Relaxed surfaces of BaSeO3 (Cc)

Miller indices refer to the conventional cell with roughly a = 10.2 Å, b = 6.3 Å, c = 6.1 Å, beta = 121.2°. A slab's termination, or an adsorbate's site, needn't be the most stable one. Unless it was free, the lattice is the bulk crystal's, which may come from another functional.

A (31-1) slab (8 Ba, 24 O and 8 Se atoms), relaxed in r2SCAN with the first 16 atoms held:
40
Lattice="6.4093 0 0 0.223 8.7999 0 0 0 27.8675" pbc="T T F"
O 6.188 1.359 12.29
Ba 2.431 0.962 12.379
Ba 2.576 5.312 12.411
O 5.345 5.821 12.358
Se 5.582 7.525 12.373
Se 5.587 2.952 12.485
O 4.386 7.998 13.507
O 1.541 3.314 13.871
O 4.785 2.841 13.997
O 1.174 7.068 14.396
O 2.051 1.204 15.343
O 3.117 5.542 15.275
Ba 5.691 0.695 15.396
Se 2.288 2.908 15.359
Ba 5.769 5.145 15.364
Se 2.516 7.135 15.471
O 0.318 3.177 8.406
O 0.742 7.261 8.648
Se 1.813 3.126 9.241
O 2.925 5.814 9.423
Se 2.282 7.386 9.387
Ba 5.745 0.89 9.524
Ba 5.561 5.336 9.625
O 1.928 1.476 9.675
O 1.262 3.792 10.712
O 4.79 7.882 10.899
O 1.741 7.568 11.009
O 4.301 2.93 11.334
O 1.157 3.375 16.559
O 4.676 2.859 16.971
O 1.669 7.002 16.963
O 4.796 7.726 16.962
O 5.371 5.456 18.085
Ba 2.351 0.507 18.199
Ba 2.759 4.848 18.2
O 6.095 1.059 18.3
Se 5.386 2.597 18.511
Se 5.292 7.11 18.486
O 3.909 2.368 19.348
O 3.797 7.191 19.306

A (010) slab (8 Ba, 24 O and 8 Se atoms), relaxed in r2SCAN with the first 16 atoms held:
40
Lattice="6.1281 0 0 -0.8548 8.696 0 0 0 28.2512" pbc="T T F"
O -0.139 3.972 12.028
Se 5.766 2.32 12.427
Ba 3.064 0 12.512
Ba 2.636 4.348 12.58
Se 5.338 6.668 12.664
O -0.566 8.32 13.064
O 4.466 2.44 13.548
O 4.484 6.089 14.032
O 1.419 6.089 14.219
O 1.402 2.44 14.703
O 2.498 8.32 15.187
Se 2.274 6.668 15.587
Ba -0.001 0 15.74
Ba -0.428 4.348 15.671
Se 2.702 2.32 15.824
O 2.925 3.972 16.224
O 0.497 6.734 8.315
O 0.927 2.523 8.652
Se 1.973 6.763 9.193
O 2.471 8.38 9.214
Se 2.446 2.399 9.432
Ba 6.052 0.048 9.536
Ba 5.55 4.53 9.557
O 2.815 4.007 9.876
O 1.257 6.584 10.744
O 1.884 1.756 10.916
O 4.879 1.781 11.069
O 4.109 6.761 11.464
O 1.045 6.761 16.788
O 1.815 1.781 17.182
O 4.948 1.756 17.335
O 4.322 6.584 17.507
O -0.249 4.007 18.375
Ba 2.988 0.048 18.715
Ba 2.486 4.53 18.694
Se 5.51 2.399 18.819
O -0.593 8.38 19.037
Se 5.038 6.763 19.058
O 3.992 2.523 19.599
O 3.561 6.734 19.936

A (001) slab (6 Ba, 18 O and 6 Se atoms), relaxed in r2SCAN with the first 10 atoms held:
30
Lattice="5.9867 0 0 -2.6515 5.3675 0 0 0 30.0736" pbc="T T F"
O -0.837 3.56 13.14
Ba 2.213 4.165 13.206
O 0.144 1.161 13.648
O 3.524 1.641 13.883
Se -0.944 2.307 14.314
Ba 1.931 0.701 15.826
O 1.122 3.703 15.76
O 3.708 3.886 16.268
O 4.774 0.643 16.503
Se 2.198 4.353 16.934
O 5.213 0.234 8.323
Ba 2.148 0.613 8.339
O 3.415 3.019 8.435
O 0.809 3.589 8.559
Se 2.333 4.131 9.172
Ba -0.79 2.396 10.507
O -1.619 5.258 10.71
O 3.602 0.233 11.071
O 1.948 2.266 11.241
Se 2.112 0.655 11.81
O 1.858 1.968 18.511
Ba -1.054 2.484 18.46
O 0.172 4.911 18.809
O -2.409 5.334 19.048
Se 1.736 0.625 19.575
Ba 1.967 4.372 20.887
O 3.826 1.704 20.976
O 0.282 2.493 21.159
O -1.655 4.081 22.018
Se -1.129 2.488 22.101

A (021) slab (10 Ba, 30 O and 10 Se atoms), relaxed in r2SCAN with the first 18 atoms held:
50
Lattice="6.4093 0 0 -3.0266 9.7092 0 0 0 29.6929" pbc="T T F"
O 2.761 9.335 12.17
O 0.045 6.825 12.636
Ba 0.907 1.947 12.822
O 3.21 6.891 13.121
O 3.675 2.095 13.312
Se 0.847 5.473 13.322
O -0.495 4.457 13.675
Ba 1.029 8.975 14.233
O -1.623 9.047 14.634
Se 3.913 2.767 14.878
O 2.716 3.995 14.876
O 0.001 1.484 15.342
Ba 4.245 6.316 15.528
O 3.165 1.551 15.826
Se 0.803 0.133 16.028
O 0.604 6.464 16.017
O 2.843 8.826 16.381
Ba 0.984 3.635 16.939
O 0.27 2.933 7.998
Ba 0.561 0.601 9.107
O 4.32 0.106 9.208
Se 0.531 3.855 9.369
O -0.61 5.13 9.422
O 2.791 2.251 10.02
Ba 0.856 7.281 10.265
O -0.19 2.741 10.521
Se 3.796 1.013 10.582
O 3.601 7.403 10.559
O -0.451 9.631 11.134
Ba 4.108 4.485 11.452
O 1.465 4.717 11.922
Se -2.482 8.066 12.123
O 4.669 3.823 17.349
O -0.405 8.366 17.477
Se 0.806 7.185 17.558
O 3.271 5.924 18.063
Ba 3.993 1.065 18.394
O 0.076 5.966 18.523
O 1.281 1.169 18.668
Se 4.106 4.601 18.75
O 2.783 3.598 19.175
Ba -2.151 8.053 19.565
O -0.277 3.003 19.697
Se 0.685 1.679 20.183
O 5.942 0.485 20.446
O 0.112 9.267 20.404
Ba 0.971 5.067 20.746
O 2.021 7.428 20.923
Se 0.73 8.301 21.642
O -0.463 7.065 21.659
